Relaxed surfaces of TlCu2Te2 (I4/mmm)

Miller indices refer to the conventional cell with roughly a = 4.0 Å, c = 14.3 Å. A slab's termination, or an adsorbate's site, needn't be the most stable one. Unless it was free, the lattice is the bulk crystal's, which may come from another functional.

A (001) slab (8 Cu, 8 Te and 4 Tl atoms), relaxed in r2SCAN:
20
Lattice="5.6752 0 0 0 5.6752 0 0 0 29.9298" pbc="T T F"
Tl 0 0 7.681
Te 2.838 0 9.403
Te 0 2.838 9.403
Cu 1.432 1.432 11.075
Cu 4.243 1.432 11.075
Cu 1.432 4.243 11.075
Cu 4.243 4.243 11.075
Te 0 0 12.726
Te 2.838 2.838 12.784
Tl 2.838 0 14.965
Tl 0 2.838 14.965
Te 0 0 17.145
Te 2.838 2.838 17.204
Cu 1.405 1.405 18.855
Cu 4.27 1.405 18.855
Cu 1.405 4.27 18.855
Cu 4.27 4.27 18.855
Te 2.838 0 20.527
Te 0 2.838 20.527
Tl 2.838 2.838 22.248

A (001) slab with H added as an adsorbate (16 Cu, 1 H, 16 Te and 8 Tl atoms), relaxed in r2SCAN with the first 22 atoms held:
41
Lattice="5.6752 5.6752 0 -5.6752 5.6752 0 0 0 29.9298" pbc="T T F"
Tl 0 0 6.431
Tl 0 5.675 6.431
Te 0 2.838 8.153
Te -2.838 5.675 8.153
Te 2.838 5.675 8.153
Te 0 8.513 8.153
Cu -1.432 1.432 9.825
Cu 1.432 1.432 9.825
Cu -4.243 4.243 9.825
Cu -1.432 4.243 9.825
Cu 1.432 4.243 9.825
Cu 4.243 4.243 9.825
Cu -1.432 7.107 9.825
Cu 1.432 7.107 9.825
Te 0 0 11.476
Te -2.838 2.838 11.534
Te 2.838 2.838 11.534
Te 0 5.675 11.476
Tl 0 2.838 13.715
Tl -2.838 5.675 13.715
Tl 2.838 5.675 13.715
Tl 0 8.513 13.715
Te -5.63 5.675 15.869
Te -0.06 5.675 15.873
Te 2.839 2.862 15.987
Te 2.839 8.489 15.987
Cu -1.338 1.41 17.582
Cu 1.392 1.412 17.622
Cu 1.291 4.222 17.564
Cu -1.411 4.251 17.636
Cu -1.411 7.099 17.636
Cu 1.291 7.128 17.564
Cu -1.338 9.941 17.582
Cu 1.392 9.938 17.622
H 1.343 5.675 18.558
Te 0 2.824 19.342
Te -2.842 5.675 19.289
Te 3.01 5.675 19.344
Te 0 8.526 19.342
Tl -2.863 2.947 21.064
Tl -2.863 8.403 21.064

A (001) slab with H added as an adsorbate (16 Cu, 1 H, 16 Te and 8 Tl atoms), relaxed in r2SCAN with the first 22 atoms held:
41
Lattice="5.6752 5.6752 0 -5.6752 5.6752 0 0 0 29.9298" pbc="T T F"
Tl 0 0 6.431
Tl 0 5.675 6.431
Te 0 2.838 8.153
Te -2.838 5.675 8.153
Te 2.838 5.675 8.153
Te 0 8.513 8.153
Cu -1.432 1.432 9.825
Cu 1.432 1.432 9.825
Cu -4.243 4.243 9.825
Cu -1.432 4.243 9.825
Cu 1.432 4.243 9.825
Cu 4.243 4.243 9.825
Cu -1.432 7.107 9.825
Cu 1.432 7.107 9.825
Te 0 0 11.476
Te -2.838 2.838 11.534
Te 2.838 2.838 11.534
Te 0 5.675 11.476
Tl 0 2.838 13.715
Tl -2.838 5.675 13.715
Tl 2.838 5.675 13.715
Tl 0 8.513 13.715
Te 0.015 5.725 15.822
Te 2.79 8.465 15.885
Te 2.848 2.892 16.045
Te 5.611 5.67 15.965
Cu 0.903 1.911 17.349
Cu -1.485 4.334 17.421
Cu 1.297 9.751 17.527
Cu -1.334 7.086 17.597
Cu 1.377 7.081 17.623
Cu 4.257 4.308 17.73
Cu 1.368 4.395 17.657
Cu 4.143 7.131 17.676
H -4.281 6.551 18.773
Te -2.861 5.646 19.226
Te -0.209 3.071 19.353
Te 2.797 5.728 19.377
Te -0.007 8.49 19.359
Tl 2.736 2.894 20.955
Tl 2.696 8.472 21.171

A (001) slab with H added as an adsorbate (16 Cu, 1 H, 16 Te and 8 Tl atoms), relaxed in r2SCAN with the first 22 atoms held:
41
Lattice="5.6752 5.6752 0 -5.6752 5.6752 0 0 0 29.9298" pbc="T T F"
Tl 0 0 6.431
Tl 0 5.675 6.431
Te 0 2.838 8.153
Te -2.838 5.675 8.153
Te 2.838 5.675 8.153
Te 0 8.513 8.153
Cu -1.432 1.432 9.825
Cu 1.432 1.432 9.825
Cu -4.243 4.243 9.825
Cu -1.432 4.243 9.825
Cu 1.432 4.243 9.825
Cu 4.243 4.243 9.825
Cu -1.432 7.107 9.825
Cu 1.432 7.107 9.825
Te 0 0 11.476
Te -2.838 2.838 11.534
Te 2.838 2.838 11.534
Te 0 5.675 11.476
Tl 0 2.838 13.715
Tl -2.838 5.675 13.715
Tl 2.838 5.675 13.715
Tl 0 8.513 13.715
Te 5.59 5.692 15.801
Te -2.78 8.56 15.948
Te 0.123 5.697 15.983
Te 2.777 8.517 16.016
Cu -2.015 4.942 17.074
Cu 1.267 1.511 17.447
Cu -4.383 4.407 17.617
Cu 4.224 7.008 17.583
Cu -1.283 7.239 17.645
Cu 1.606 4.335 17.672
Cu 4.285 4.317 17.656
Cu 1.458 7.068 17.756
Te -0.199 3.047 19.085
Te -2.953 5.915 19.256
Te 2.927 5.708 19.434
Te 0.075 8.598 19.357
H 0.454 2.105 20.323
Tl -2.836 3.151 21.021
Tl -2.625 8.615 21.087
